Relaxed structures from a DFT study of Ru(EtCp)2 adsorbed on bare RuAl(110)

They can include metastable forms and reference structures, such as a clean host or a free molecule. Learned potentials proposed many of the starting structures, and made any amorphous part.

A slab (32 Al, 14 C, 18 H and 33 Ru atoms), relaxed in rev-vdW-DF2 with the first 32 atoms held:
97
Lattice="11.9714 0 0 -5.9857 8.465 0 0 0 30.162" pbc="T T F"
Al 1.496 0 5.027
Al 4.489 0 5.027
Al 7.482 0 5.027
Al 10.475 0 5.027
Ru 0 2.116 5.027
Ru 2.993 2.116 5.027
Ru 5.986 2.116 5.027
Ru 8.978 2.116 5.027
Al -1.496 4.233 5.027
Al 1.496 4.233 5.027
Al 4.489 4.233 5.027
Al 7.482 4.233 5.027
Ru -2.993 6.349 5.027
Ru 0 6.349 5.027
Ru 2.993 6.349 5.027
Ru 5.986 6.349 5.027
Ru 0 0 7.143
Ru 2.993 0 7.143
Ru 5.986 0 7.143
Ru 8.978 0 7.143
Al -1.496 2.116 7.143
Al 1.496 2.116 7.143
Al 4.489 2.116 7.143
Al 7.482 2.116 7.143
Ru -2.993 4.233 7.143
Ru 0 4.233 7.143
Ru 2.993 4.233 7.143
Ru 5.986 4.233 7.143
Al -4.489 6.349 7.143
Al -1.496 6.349 7.143
Al 1.496 6.349 7.143
Al 4.489 6.349 7.143
Al 1.491 0.009 9.232
Al 4.475 0.008 9.191
Ru 2.988 2.122 9.228
Al 1.504 4.224 9.221
Ru -3.007 6.345 9.228
Ru -0.014 6.347 9.2
Ru 6.002 6.34 9.23
Ru 2.991 6.358 9.225
Ru -0.011 2.126 9.259
Ru 5.991 2.119 9.252
Ru 8.985 2.079 9.282
Al -1.526 4.216 9.29
Al 4.487 4.236 9.267
Al 7.51 4.216 9.256
Al 1.498 8.459 9.283
Al 4.499 8.451 9.255
Al 1.448 6.335 11.234
Al -1.498 6.41 11.242
Ru 3.028 0.044 11.304
Al 4.485 2.146 11.324
Al 4.487 6.367 11.297
Ru -5.94 8.432 11.334
Ru 5.973 0.031 11.407
Al 1.481 2.118 11.367
Al 10.475 2.066 11.424
Al 7.452 2.187 11.354
Ru 2.965 4.243 11.386
Ru -0.001 4.256 11.407
Ru 6.01 4.305 11.383
Al -4.424 6.359 11.368
Ru 3.001 8.46 11.439
Ru -2.952 4.233 11.567
H 4.485 3.939 12.307
C -1.269 4.133 13.149
C 6.936 0.534 13.158
H -0.226 4.737 13.176
H 2.649 7.417 13.16
C -2.443 4.957 13.503
C 2.187 8.348 13.6
Ru 8.673 2.074 13.695
H -2.328 6.04 13.665
C -1.304 2.956 14.084
C 6.589 1.419 14.247
H -0.41 2.347 14.235
H 5.74 2.101 14.254
H 4.938 7.487 14.278
C 8.806 4.184 14.53
C 8.494 0.242 14.951
H 7.928 4.59 15.036
C -2.259 3.237 15.129
H 11.369 0.4 15.295
C 7.497 1.206 15.333
C 4.906 7.876 15.308
C 3.471 7.961 15.833
H 3.068 6.937 15.948
H 5.512 7.209 15.941
H 7.419 1.662 16.318
C 9.88 2.942 16.603
H 9.849 1.865 16.815
H 3.457 8.394 16.846
H -1.064 3.259 16.862
H 7.856 3.449 17.293
H -2.954 4.781 17.392
C 8.906 3.693 17.511
H 9.094 3.447 18.566

A slab (32 Al, 14 C, 18 H and 33 Ru atoms), relaxed in vdW-DF2 with the first 32 atoms held:
97
Lattice="12.2309 0 0 -6.1155 8.6486 0 0 0 30.816" pbc="T T F"
Al 1.528 0 5.136
Al 4.586 0 5.136
Al 7.644 0 5.136
Al 10.702 0 5.136
Ru 0 2.162 5.136
Ru 3.058 2.162 5.136
Ru 6.116 2.162 5.136
Ru 9.173 2.162 5.136
Al -1.529 4.324 5.136
Al 1.529 4.324 5.136
Al 4.586 4.324 5.136
Al 7.644 4.324 5.136
Ru -3.058 6.487 5.136
Ru 0 6.487 5.136
Ru 3.058 6.487 5.136
Ru 6.116 6.487 5.136
Ru 0 0 7.298
Ru 3.058 0 7.298
Ru 6.116 0 7.298
Ru 9.173 0 7.298
Al -1.528 2.162 7.298
Al 1.529 2.162 7.298
Al 4.586 2.162 7.298
Al 7.644 2.162 7.298
Ru -3.058 4.324 7.298
Ru 0 4.324 7.298
Ru 3.058 4.324 7.298
Ru 6.116 4.324 7.298
Al -4.586 6.487 7.298
Al -1.528 6.487 7.298
Al 1.529 6.487 7.298
Al 4.586 6.487 7.298
Al 1.522 0.004 9.426
Ru 3.053 2.163 9.422
Al 1.537 4.309 9.433
Al 7.654 4.315 9.438
Ru -3.072 6.469 9.437
Ru -0.005 6.474 9.405
Ru 3.06 6.489 9.416
Ru 6.123 6.479 9.429
Al -1.536 8.644 9.393
Al 4.589 8.636 9.441
Ru -0.015 2.172 9.45
Ru 6.127 2.159 9.462
Ru 9.174 2.154 9.465
Al -1.557 4.316 9.507
Al 4.583 4.324 9.46
Al 1.53 8.634 9.481
Ru 3.086 0.028 11.55
Al 4.578 2.151 11.533
Al -1.513 6.545 11.479
Al 1.513 6.473 11.483
Ru 9.216 0.011 11.622
Al 10.679 2.131 11.636
Al 1.527 2.159 11.594
Al 7.661 2.201 11.612
Ru 3.044 4.334 11.636
Ru 6.17 4.392 11.63
Al -4.557 6.531 11.605
Al 4.579 6.507 11.556
Ru -6.089 8.637 11.573
Ru 6.126 0.013 11.683
Ru -0.02 4.327 11.674
Ru 9.128 4.353 11.877
H 4.613 3.856 12.502
C 6.895 0.538 13.582
C -1.197 4.038 13.565
H -0.187 4.588 13.615
C -2.378 4.838 13.94
H 2.279 7.531 13.945
H -2.305 5.918 14.026
Ru 8.716 2.006 14.115
H 5.741 2.327 14.342
C 1.811 8.436 14.297
C -1.276 2.805 14.419
C 6.5 1.579 14.514
H -0.44 2.123 14.507
C 9.175 4.114 15.022
C 10.043 3.064 15.503
H 3.881 6.791 15.508
C 8.104 0.29 15.618
H 8.384 4.566 15.606
C 7.224 1.424 15.736
H 4.747 8.297 15.799
C 4.07 7.569 16.252
H 7.076 2.019 16.624
C 2.756 8.238 16.716
C -1.863 2.708 16.949
H 10.577 1.642 17.048
H 4.578 7.102 17.099
H 2.096 7.465 17.132
H -0.906 3.209 17.153
H 9.067 0.281 17.538
H 9.171 4.241 17.946
H 8.419 2.646 17.979
C 9.372 3.171 18.031
H 9.793 2.99 19.022

A slab (32 Al and 32 Ru atoms), relaxed in vdW-DF2 with the first 32 atoms held:
64
Lattice="12.2309 0 0 -6.1155 8.6486 0 0 0 30.816" pbc="T T F"
Al 1.528 0 5.136
Al 4.586 0 5.136
Al 7.644 0 5.136
Al 10.702 0 5.136
Ru 0 2.162 5.136
Ru 3.058 2.162 5.136
Ru 6.116 2.162 5.136
Ru 9.173 2.162 5.136
Al -1.529 4.324 5.136
Al 1.529 4.324 5.136
Al 4.586 4.324 5.136
Al 7.644 4.324 5.136
Ru -3.058 6.487 5.136
Ru 0 6.487 5.136
Ru 3.058 6.487 5.136
Ru 6.116 6.487 5.136
Ru 0 0 7.298
Ru 3.058 0 7.298
Ru 6.116 0 7.298
Ru 9.173 0 7.298
Al -1.528 2.162 7.298
Al 1.529 2.162 7.298
Al 4.586 2.162 7.298
Al 7.644 2.162 7.298
Ru -3.058 4.324 7.298
Ru 0 4.324 7.298
Ru 3.058 4.324 7.298
Ru 6.116 4.324 7.298
Al -4.586 6.487 7.298
Al -1.528 6.487 7.298
Al 1.529 6.487 7.298
Al 4.586 6.487 7.298
Al 1.529 0.002 9.431
Al 4.587 0.002 9.431
Al 7.644 0.002 9.431
Al 10.702 0.002 9.431
Ru 0 2.164 9.438
Ru 3.058 2.164 9.438
Ru 6.116 2.164 9.438
Ru 9.173 2.164 9.438
Al -1.529 4.326 9.431
Al 1.529 4.326 9.431
Al 4.587 4.326 9.431
Al 7.645 4.326 9.432
Ru -3.058 6.489 9.438
Ru 0 6.489 9.439
Ru 3.058 6.488 9.439
Ru 6.115 6.489 9.438
Ru -0.001 0.003 11.58
Ru 3.058 0.005 11.58
Ru 6.117 0.004 11.58
Ru 9.173 0.005 11.58
Al -1.528 2.166 11.611
Al 1.528 2.165 11.611
Al 4.588 2.166 11.611
Al 7.644 2.167 11.611
Ru -3.057 4.329 11.58
Ru 0 4.329 11.579
Ru 3.057 4.327 11.579
Ru 6.115 4.33 11.58
Al -4.586 6.491 11.612
Al -1.529 6.491 11.611
Al 1.53 6.49 11.611
Al 4.585 6.49 11.611
